Relaxed structures: Fm-3m SrO(100) on I-42d CuInSe2(103)

9 cells of SrO(100) on 2 of CuInSe2(103), with [011] along [3-1-1]; the film is strained by +3.5% and −2.1% in the plane and −0.1% along its normal. The learned potential PET-MAD placed the film on the substrate, for up to three pairs of terminations. DFT then relaxed up to 6 Å on each side of the interface, with the rest of the substrate held and the rest of the film rigid, and the same atoms of each slab alone.

The interface (28 Cu, 28 In, 63 O, 56 Se and 63 Sr atoms), relaxed in r2SCAN+rVV10:
238
Lattice="2.893 10.4423 0 -11.5721 0 0 0 0 53.76" pbc="T T F"
Se -4.136 6.345 7.031
Se 1.65 6.345 7.031
Se -9.964 2.144 7.854
Se -4.178 2.144 7.854
In -5.3 4.49 8.089
In 0.486 4.49 8.089
Se -7.276 8.426 8.757
Se -1.49 8.426 8.757
In -11.188 0.287 9.083
In -5.402 0.287 9.083
Cu -8.875 6.506 9.129
Cu -3.089 6.506 9.129
Se -7.391 4.542 9.647
Se -1.605 4.542 9.647
Cu -8.807 2.543 9.929
Cu -3.021 2.543 9.929
Se -7.388 0.664 10.638
Se -1.602 0.664 10.638
In -5.801 8.8 10.847
In -0.015 8.8 10.847
Se -4.149 6.852 11.294
Se 1.637 6.852 11.294
In -5.823 4.88 11.7
In -0.037 4.88 11.7
Se -10.126 2.746 11.974
Se -4.34 2.746 11.974
Cu -5.789 0.86 12.45
Cu -0.003 0.86 12.45
Se -7.407 9.291 12.893
Se -1.621 9.291 12.893
Cu -8.679 7.282 13.295
Cu -2.893 7.282 13.295
Se -7.233 5.418 13.795
Se -1.446 5.418 13.795
In -8.679 3.263 14.1
In -2.893 3.263 14.1
Se -7.058 1.254 14.502
Se -1.272 1.254 14.502
In -5.786 9.687 14.904
In 0 9.687 14.904
Se -4.34 7.532 15.209
Se 1.446 7.532 15.209
Cu -5.786 5.668 15.708
Cu 0 5.668 15.708
Se -10.3 3.658 16.11
Se -4.514 3.658 16.11
Cu -5.786 1.649 16.513
Cu 0 1.649 16.513
Se -7.233 10.227 17.012
Se -1.447 10.227 17.012
In -8.679 8.072 17.317
In -2.893 8.072 17.317
Se -7.058 6.063 17.719
Se -1.272 6.063 17.719
In -8.679 4.053 18.121
In -2.893 4.053 18.121
Se -7.233 1.898 18.426
Se -1.446 1.898 18.426
Cu -8.679 0.034 18.926
Cu -2.893 0.034 18.926
Se -4.514 8.467 19.328
Se 1.272 8.467 19.328
Cu -5.786 6.458 19.73
Cu 0 6.458 19.73
Se -10.126 4.593 20.229
Se -4.34 4.593 20.229
In -5.786 2.439 20.534
In 0 2.439 20.534
Se -9.951 0.429 20.937
Se -4.165 0.429 20.937
In -8.679 8.862 21.339
In -2.893 8.862 21.339
Se -7.233 6.707 21.644
Se -1.447 6.707 21.644
Cu -8.679 4.843 22.143
Cu -2.893 4.843 22.143
Se -7.407 2.834 22.545
Se -1.621 2.834 22.545
Cu -8.679 0.824 22.947
Cu -2.893 0.824 22.947
Se -4.34 9.402 23.447
Se 1.446 9.402 23.447
In -5.786 7.248 23.752
In 0 7.248 23.752
Se -4.193 5.234 24.145
Se -9.927 5.242 24.16
In -5.815 3.223 24.575
In 0.022 3.215 24.582
Se -4.38 1.067 24.791
Se -10.075 1.045 24.856
Cu -2.905 9.635 25.382
Cu -8.669 9.667 25.408
Se -1.644 7.615 25.699
Se -7.379 7.622 25.822
Cu -8.867 5.671 26.309
Cu -3.155 5.779 26.268
Se -1.568 3.89 26.541
Se -7.243 3.813 26.693
In -2.953 1.667 26.927
In -8.592 1.533 27.024
In -5.119 7.747 27.109
Se 1.467 10.011 27.344
Se -3.894 9.985 27.596
Cu -5.225 3.914 27.944
Cu 0.388 4.197 27.88
In -0.374 8.104 28.029
Se 1.466 6.194 28.261
Se -10.544 2.061 28.55
Se -4.087 5.901 28.506
Se -4.449 1.943 28.967
Cu -2.531 8.884 29.347
Cu -0.775 0.524 29.363
O -0.967 0.571 31.224
Sr -9.346 5.105 31.246
O -2.624 8.713 31.198
Sr -6.851 0.645 31.324
Sr -2.32 2.963 31.326
Sr -5.816 4.059 31.344
Sr -1.249 6.286 31.293
Sr -4.91 7.474 31.349
Sr -8.356 8.545 31.31
Sr -0.323 9.866 31.374
Sr -10.23 1.698 31.474
O -8.033 2.872 31.509
O -0.069 4.069 31.506
O -3.541 5.18 31.519
O -7.114 6.337 31.466
O 0.87 7.631 31.486
O -6.131 9.793 31.48
O -4.554 1.689 31.627
O -6.778 0.517 33.892
Sr -0.993 0.543 33.922
O -10.332 1.692 33.948
O -2.257 2.828 33.897
O -5.822 4.045 33.923
Sr -0.032 4.04 33.926
O -9.35 5.178 33.901
Sr -3.562 5.196 33.929
Sr -7.116 6.328 33.92
O -1.336 6.391 33.882
O -4.829 7.512 33.882
Sr 0.939 7.488 33.903
O -8.402 8.685 33.87
Sr -2.598 8.672 33.899
Sr -6.131 9.801 33.926
O -0.351 9.837 33.886
Sr -4.539 1.723 33.969
Sr -8.056 2.887 33.95
Sr -6.781 0.546 36.484
O -0.995 0.546 36.484
Sr -10.317 1.706 36.484
O -4.531 1.706 36.484
O -8.066 2.866 36.484
Sr -2.28 2.866 36.484
Sr -5.816 4.026 36.484
O -0.03 4.026 36.484
Sr -9.352 5.187 36.484
O -3.566 5.187 36.484
O -7.102 6.347 36.484
Sr -1.316 6.347 36.484
Sr -4.852 7.507 36.484
O 0.934 7.507 36.484
Sr -8.388 8.668 36.484
O -2.602 8.668 36.484
O -6.138 9.828 36.484
Sr -0.352 9.828 36.484
O -6.781 0.546 39.056
Sr -0.995 0.546 39.056
O -10.317 1.706 39.056
Sr -4.531 1.706 39.056
Sr -8.066 2.866 39.056
O -2.28 2.866 39.056
O -5.816 4.026 39.056
Sr -0.03 4.026 39.056
O -9.352 5.187 39.056
Sr -3.566 5.187 39.056
Sr -7.102 6.347 39.056
O -1.316 6.347 39.056
O -4.852 7.507 39.056
Sr 0.934 7.507 39.056
O -8.388 8.668 39.056
Sr -2.602 8.668 39.056
Sr -6.138 9.828 39.056
O -0.352 9.828 39.056
Sr -6.781 0.546 41.628
O -0.995 0.546 41.628
Sr -10.317 1.706 41.628
O -4.531 1.706 41.628
O -8.066 2.866 41.628
Sr -2.28 2.866 41.628
Sr -5.816 4.026 41.628
O -0.03 4.026 41.628
Sr -9.352 5.187 41.628
O -3.566 5.187 41.628
O -7.102 6.347 41.628
Sr -1.316 6.347 41.628
Sr -4.852 7.507 41.628
O 0.934 7.507 41.628
Sr -8.388 8.668 41.628
O -2.602 8.668 41.628
O -6.138 9.828 41.628
Sr -0.352 9.828 41.628
O -6.781 0.547 44.201
Sr -0.995 0.548 44.201
O -10.317 1.707 44.201
Sr -4.531 1.709 44.201
Sr -8.067 2.869 44.201
O -2.281 2.867 44.201
O -5.817 4.027 44.201
Sr -0.031 4.029 44.201
O -9.353 5.188 44.201
Sr -3.567 5.19 44.201
Sr -7.103 6.35 44.201
O -1.317 6.348 44.201
O -4.852 7.508 44.201
Sr 0.933 7.51 44.201
O -8.388 8.668 44.201
Sr -2.603 8.67 44.201
Sr -6.139 9.831 44.201
O -0.352 9.829 44.201
Sr -6.782 0.547 46.742
O -0.992 0.538 46.673
Sr -10.318 1.708 46.742
O -4.528 1.699 46.673
O -8.064 2.859 46.673
Sr -2.282 2.868 46.742
Sr -5.818 4.028 46.742
O -0.028 4.019 46.673
Sr -9.354 5.188 46.742
O -3.564 5.179 46.673
O -7.1 6.34 46.673
Sr -1.317 6.349 46.742
Sr -4.853 7.509 46.742
O 0.936 7.5 46.673
Sr -8.389 8.669 46.742
O -2.599 8.66 46.673
O -6.136 9.82 46.673
Sr -0.353 9.829 46.742

The strained slab of Fm-3m SrO(100) alone (63 O and 63 Sr atoms), relaxed in r2SCAN+rVV10:
126
Lattice="2.893 10.4423 0 -11.5721 0 0 0 0 28.8" pbc="T T F"
Sr -6.794 0.524 6.73
Sr -10.33 1.684 6.73
Sr -2.294 2.845 6.73
Sr -5.83 4.005 6.73
Sr -9.366 5.165 6.73
Sr -1.33 6.325 6.73
Sr -4.865 7.486 6.73
Sr -8.401 8.646 6.73
Sr -0.365 9.806 6.73
O -1.006 0.519 6.787
O -4.542 1.68 6.787
O -8.078 2.84 6.787
O -0.041 4 6.787
O -3.577 5.16 6.787
O -7.113 6.321 6.787
O 0.923 7.481 6.787
O -2.613 8.641 6.787
O -6.149 9.801 6.787
O -6.793 0.523 9.24
O -10.329 1.683 9.24
O -2.293 2.843 9.24
O -5.829 4.003 9.24
O -9.365 5.164 9.24
O -1.329 6.324 9.24
O -4.865 7.484 9.24
O -8.4 8.645 9.24
O -0.364 9.805 9.24
Sr -1.008 0.524 9.266
Sr -4.544 1.684 9.266
Sr -8.079 2.844 9.266
Sr -0.043 4.004 9.266
Sr -3.579 5.165 9.266
Sr -7.115 6.325 9.266
Sr 0.921 7.485 9.266
Sr -2.615 8.645 9.266
Sr -6.151 9.806 9.266
Sr -6.793 0.523 11.828
O -1.007 0.523 11.828
Sr -10.329 1.683 11.828
O -4.543 1.683 11.828
O -8.079 2.844 11.828
Sr -2.293 2.844 11.828
Sr -5.829 4.004 11.828
O -0.043 4.004 11.828
Sr -9.365 5.164 11.828
O -3.579 5.164 11.828
O -7.114 6.324 11.828
Sr -1.328 6.324 11.828
Sr -4.864 7.485 11.828
O 0.922 7.485 11.828
Sr -8.4 8.645 11.828
O -2.614 8.645 11.828
O -6.15 9.805 11.828
Sr -0.364 9.805 11.828
O -6.793 0.523 14.4
Sr -1.007 0.523 14.4
O -10.329 1.683 14.4
Sr -4.543 1.683 14.4
Sr -8.079 2.844 14.4
O -2.293 2.844 14.4
O -5.829 4.004 14.4
Sr -0.043 4.004 14.4
O -9.365 5.164 14.4
Sr -3.579 5.164 14.4
Sr -7.114 6.324 14.4
O -1.328 6.324 14.4
O -4.864 7.485 14.4
Sr 0.922 7.485 14.4
O -8.4 8.645 14.4
Sr -2.614 8.645 14.4
Sr -6.15 9.805 14.4
O -0.364 9.805 14.4
Sr -6.793 0.523 16.972
O -1.007 0.523 16.972
Sr -10.329 1.683 16.972
O -4.543 1.683 16.972
O -8.079 2.844 16.972
Sr -2.293 2.844 16.972
Sr -5.829 4.004 16.972
O -0.043 4.004 16.972
Sr -9.365 5.164 16.972
O -3.579 5.164 16.972
O -7.114 6.324 16.972
Sr -1.328 6.324 16.972
Sr -4.864 7.485 16.972
O 0.922 7.485 16.972
Sr -8.4 8.645 16.972
O -2.614 8.645 16.972
O -6.15 9.805 16.972
Sr -0.364 9.805 16.972
O -6.793 0.524 19.545
Sr -1.008 0.526 19.545
O -10.329 1.684 19.545
Sr -4.544 1.686 19.545
Sr -8.08 2.847 19.545
O -2.293 2.845 19.545
O -5.829 4.005 19.545
Sr -0.043 4.007 19.545
O -9.365 5.165 19.545
Sr -3.579 5.167 19.545
Sr -7.115 6.327 19.545
O -1.329 6.325 19.545
O -4.865 7.486 19.545
Sr 0.921 7.488 19.545
O -8.401 8.646 19.545
Sr -2.615 8.648 19.545
Sr -6.151 9.808 19.545
O -0.364 9.806 19.545
O -1.005 0.516 22.017
O -4.54 1.676 22.017
O -8.076 2.836 22.017
O -0.04 3.997 22.017
O -3.576 5.157 22.017
O -7.112 6.317 22.017
O 0.924 7.477 22.017
O -2.612 8.638 22.017
O -6.148 9.798 22.017
Sr -6.794 0.525 22.086
Sr -10.33 1.685 22.086
Sr -2.294 2.845 22.086
Sr -5.83 4.005 22.086
Sr -9.366 5.166 22.086
Sr -1.33 6.326 22.086
Sr -4.865 7.486 22.086
Sr -8.402 8.646 22.086
Sr -0.365 9.807 22.086

The interface (28 Cu, 28 In, 63 O, 56 Se and 63 Sr atoms), relaxed in r2SCAN+rVV10:
238
Lattice="2.893 10.4423 0 -11.5721 0 0 0 0 53.76" pbc="T T F"
Se -7.061 4.413 6.957
Se -1.275 4.413 6.957
Se -7.048 0.731 7.752
Se -1.262 0.731 7.752
Cu -8.579 5.796 7.821
Cu -2.793 5.796 7.821
Cu -8.25 2.751 8.168
Cu -2.464 2.751 8.168
In -5.336 9.316 8.896
In 0.45 9.316 8.896
Se -4.283 6.925 9.073
Se 1.503 6.925 9.073
In -5.892 4.821 9.194
In -0.106 4.821 9.194
Se -10.145 2.701 9.599
Se -4.359 2.701 9.599
Cu -6.027 0.83 9.905
Cu -0.241 0.83 9.905
Se -7.405 9.345 10.465
Se -1.619 9.345 10.465
Cu -8.576 7.281 10.956
Cu -2.79 7.281 10.956
Se -7.207 5.368 11.409
Se -1.421 5.368 11.409
In -8.709 3.25 11.693
In -2.923 3.25 11.693
Se -7.054 1.246 12.079
Se -1.268 1.246 12.079
In -5.786 9.687 12.515
In 0 9.687 12.515
Se -4.34 7.532 12.82
Se 1.446 7.532 12.82
Cu -5.786 5.668 13.319
Cu 0 5.668 13.319
Se -10.3 3.658 13.721
Se -4.514 3.658 13.721
Cu -5.786 1.649 14.123
Cu 0 1.649 14.123
Se -7.233 10.227 14.623
Se -1.447 10.227 14.623
In -8.679 8.072 14.928
In -2.893 8.072 14.928
Se -7.058 6.063 15.33
Se -1.272 6.063 15.33
In -8.679 4.053 15.732
In -2.893 4.053 15.732
Se -7.233 1.898 16.037
Se -1.446 1.898 16.037
Cu -8.679 0.034 16.537
Cu -2.893 0.034 16.537
Se -4.514 8.467 16.939
Se 1.272 8.467 16.939
Cu -5.786 6.458 17.341
Cu 0 6.458 17.341
Se -10.126 4.593 17.84
Se -4.34 4.593 17.84
In -5.786 2.439 18.145
In 0 2.439 18.145
Se -9.951 0.429 18.547
Se -4.165 0.429 18.547
In -8.679 8.862 18.95
In -2.893 8.862 18.95
Se -7.233 6.707 19.255
Se -1.447 6.707 19.255
Cu -8.679 4.843 19.754
Cu -2.893 4.843 19.754
Se -7.407 2.834 20.156
Se -1.621 2.834 20.156
Cu -8.679 0.824 20.558
Cu -2.893 0.824 20.558
Se -4.34 9.402 21.058
Se 1.446 9.402 21.058
In -5.786 7.248 21.363
In 0 7.248 21.363
Se -9.951 5.238 21.765
Se -4.165 5.238 21.765
In -5.786 3.229 22.167
In 0 3.229 22.167
Se -10.126 1.074 22.472
Se -4.34 1.074 22.472
Cu -8.679 9.652 22.971
Cu -2.893 9.652 22.971
Se -7.407 7.643 23.373
Se -1.621 7.643 23.373
Cu -8.73 5.665 23.829
Cu -2.909 5.652 23.792
Se -7.269 3.769 24.277
Se -1.472 3.766 24.256
In -8.728 1.602 24.535
In -2.965 1.641 24.664
Se 1.642 10.119 24.893
Se -4.119 10.096 24.959
In -5.722 8.11 25.352
In -0.059 8.245 25.447
Se -4.502 5.766 25.596
Se 1.261 5.93 25.644
Cu -0.121 3.999 26.232
Cu -5.939 3.879 26.324
Se -10.247 2.085 26.591
Se -4.488 1.999 26.77
Cu -11.398 0.029 26.918
Cu -5.938 0.014 27.144
In -2.587 6.155 27.241
In -8.334 6.403 27.165
Se -7.099 8.608 27.5
Se -1.569 8.472 27.573
In -7.815 2.173 27.667
Se -1.247 4.275 28.31
Se -7.038 4.589 28.404
Se 1.274 10.227 28.418
In -2.661 2.029 28.823
Se -7.244 0.27 29.174
O -2.967 2.268 30.854
Sr -4.197 4.568 31.416
Sr 0.35 6.788 31.43
Sr -6.659 9.083 31.381
Sr 1.453 10.111 31.448
Sr -5.144 0.959 31.458
Sr -8.632 2.176 31.488
Sr -0.497 3.335 31.45
Sr -7.675 5.629 31.476
O -5.403 6.787 31.548
Sr -3.115 7.943 31.481
O -10.876 1.029 31.596
O -6.357 3.29 31.608
O -9.915 4.456 31.57
O -1.897 5.655 31.584
O -8.919 7.908 31.565
O -0.893 9.122 31.608
O -4.413 10.151 31.699
Sr -10.857 0.965 34.021
O -5.044 1.004 33.992
O -8.615 2.145 34.017
Sr -6.364 3.309 34.029
O -0.62 3.292 33.967
O -4.088 4.411 33.969
Sr -9.907 4.47 34.035
O -7.657 5.628 34.017
Sr -1.872 5.63 34.017
Sr -5.409 6.807 34.015
O 0.394 6.776 33.994
Sr -8.923 7.924 34.029
O -3.152 7.935 34.028
O -6.688 9.093 34.002
Sr -0.894 9.099 34.028
O 1.327 10.315 34.011
Sr -2.829 2.141 34.077
Sr -4.442 10.259 34.07
O -10.866 0.981 36.591
Sr -5.08 0.981 36.591
Sr -8.616 2.142 36.591
O -2.829 2.142 36.591
O -6.365 3.302 36.591
Sr -0.579 3.302 36.591
O -9.901 4.462 36.591
Sr -4.115 4.462 36.591
Sr -7.651 5.622 36.591
O -1.865 5.622 36.591
O -5.401 6.782 36.591
Sr 0.385 6.782 36.591
O -8.937 7.943 36.591
Sr -3.151 7.943 36.591
Sr -6.687 9.103 36.591
O -0.901 9.103 36.591
O -4.437 10.263 36.591
Sr 1.349 10.263 36.591
Sr -10.866 0.981 39.163
O -5.08 0.981 39.163
O -8.616 2.142 39.163
Sr -2.829 2.142 39.163
Sr -6.365 3.302 39.163
O -0.579 3.302 39.163
Sr -9.901 4.462 39.163
O -4.115 4.462 39.163
O -7.651 5.622 39.163
Sr -1.865 5.622 39.163
Sr -5.401 6.782 39.163
O 0.385 6.782 39.163
Sr -8.937 7.943 39.163
O -3.151 7.943 39.163
O -6.687 9.103 39.163
Sr -0.901 9.103 39.163
Sr -4.437 10.263 39.163
O 1.349 10.263 39.163
O -10.866 0.981 41.735
Sr -5.08 0.981 41.735
Sr -8.616 2.142 41.735
O -2.829 2.142 41.735
O -6.365 3.302 41.735
Sr -0.579 3.302 41.735
O -9.901 4.462 41.735
Sr -4.115 4.462 41.735
Sr -7.651 5.622 41.735
O -1.865 5.622 41.735
O -5.401 6.782 41.735
Sr 0.385 6.782 41.735
O -8.937 7.943 41.735
Sr -3.151 7.943 41.735
Sr -6.687 9.103 41.735
O -0.901 9.103 41.735
O -4.437 10.263 41.735
Sr 1.349 10.263 41.735
Sr -10.866 0.984 44.308
O -5.08 0.982 44.308
O -8.616 2.143 44.308
Sr -2.83 2.144 44.308
Sr -6.366 3.305 44.308
O -0.58 3.303 44.308
Sr -9.902 4.465 44.308
O -4.116 4.463 44.308
O -7.652 5.623 44.308
Sr -1.866 5.625 44.308
Sr -5.402 6.785 44.308
O 0.385 6.784 44.308
Sr -8.938 7.946 44.308
O -3.151 7.944 44.308
O -6.687 9.104 44.308
Sr -0.902 9.106 44.308
Sr -4.438 10.266 44.308
O 1.349 10.264 44.308
O -10.863 0.974 46.78
Sr -5.081 0.983 46.849
Sr -8.617 2.143 46.849
O -2.827 2.134 46.78
O -6.363 3.294 46.78
Sr -0.581 3.303 46.849
O -9.899 4.455 46.78
Sr -4.117 4.463 46.849
Sr -7.652 5.624 46.849
O -1.863 5.615 46.78
O -5.399 6.775 46.78
Sr 0.384 6.784 46.849
O -8.935 7.935 46.78
Sr -3.152 7.944 46.849
Sr -6.688 9.105 46.849
O -0.899 9.096 46.78
O -4.434 10.256 46.78
Sr 1.348 10.265 46.849
